Relaxed point defects in YTaO4 (P2/c)

Each is one defect in a periodic cell, named by the atoms that it adds and removes. Nearby atoms may have rearranged, and its site needn't be the most stable one. Unless it was free, the lattice is the bulk crystal's, which may come from another functional.

One O vacancy (O63Ta16Y16), relaxed in HSE06:
95
Lattice="0 -10.9544 0 10.2209 16.4316 -0.0025 -1.1928 -16.4316 10.5152" pbc="T T T"
O 1.381 -8.595 0.001
O 3.721 -2.392 0.011
O 3.721 3.083 0.017
O 8.828 8.559 0.011
O 8.834 14.041 0.009
O 1.205 -5.976 0.545
O 1.208 -0.487 0.549
O 6.307 -0.489 0.522
O 6.324 4.985 0.534
Ta 2.407 -7.175 1.329
Y 4.955 -4.214 1.311
Ta 2.409 -1.691 1.316
Y 4.943 1.267 1.318
Ta 7.517 3.783 1.314
Y 10.067 6.736 1.333
Ta 7.491 9.259 1.302
Y 10.062 12.218 1.299
O 3.582 -5.942 2.088
O 3.577 -0.474 2.107
O 8.696 4.992 2.102
O 8.679 10.48 2.068
O 1.083 -7.856 2.646
O 3.425 -3.095 2.638
O 1.087 -2.368 2.626
O 6.186 -2.378 2.619
O 8.536 2.372 2.638
O 6.198 3.094 2.619
O 8.529 7.86 2.64
O 3.437 -8.534 2.657
O 0.842 -10.424 3.244
O 0.903 -4.986 3.155
O 6.029 -4.999 3.153
O 6.015 0.479 3.16
Y 4.657 -6.748 3.925
Ta 2.102 -3.794 3.939
Ta 7.221 -3.804 3.943
Y 4.653 -1.267 3.949
Ta 7.209 1.682 3.941
Y 9.766 4.209 3.949
Y 9.742 9.697 3.892
Ta 2.105 -9.254 3.983
O 3.288 -5.003 4.715
O 8.393 0.469 4.723
O 8.394 5.942 4.738
O 3.269 -10.482 4.763
O 3.128 -7.862 5.246
O 5.909 -3.11 5.247
O 0.789 -14.086 5.264
O 5.893 -8.592 5.25
O 3.124 -2.389 5.27
O 8.274 -2.408 5.277
O 8.236 3.083 5.268
O 0.586 -17.017 5.762
O 0.612 -11.455 5.81
O 5.733 -5.973 5.779
O 5.735 -0.502 5.793
Y -0.746 -20.672 6.588
Ta 1.806 -12.662 6.584
Y 4.364 -9.71 6.584
Ta 1.806 -7.214 6.552
Ta 6.914 -7.177 6.569
Y 4.356 -4.234 6.566
Ta 6.928 -1.712 6.569
Y 9.466 1.235 6.569
O 3.014 -5.992 7.325
O 2.993 -11.46 7.37
O 8.108 -5.98 7.359
O 8.109 -0.504 7.358
O 0.461 -18.887 7.813
O 2.826 -14.077 7.901
O 0.484 -13.358 7.887
O 2.834 -8.584 7.911
O 7.942 -8.603 7.893
O 5.602 -7.87 7.876
O 7.935 -3.122 7.895
O 5.6 -2.391 7.875
O 0.318 -21.461 8.432
O 0.332 -15.986 8.408
O 5.432 -10.488 8.426
O 5.428 -5.011 8.41
Ta 1.506 -20.244 9.196
Y -1.041 -17.719 9.202
Ta 1.5 -14.763 9.205
Y 4.067 -12.24 9.208
Ta 6.627 -9.285 9.203
Y 4.054 -6.757 9.185
Y 9.173 -6.764 9.21
Ta 6.61 -3.806 9.198
O 2.689 -15.967 9.985
O 2.693 -10.487 9.984
O 7.812 -10.491 9.988
O 7.803 -5.008 9.976
O 0.183 -19.528 10.485
O 5.295 -14.064 10.503
O 5.297 -8.587 10.503
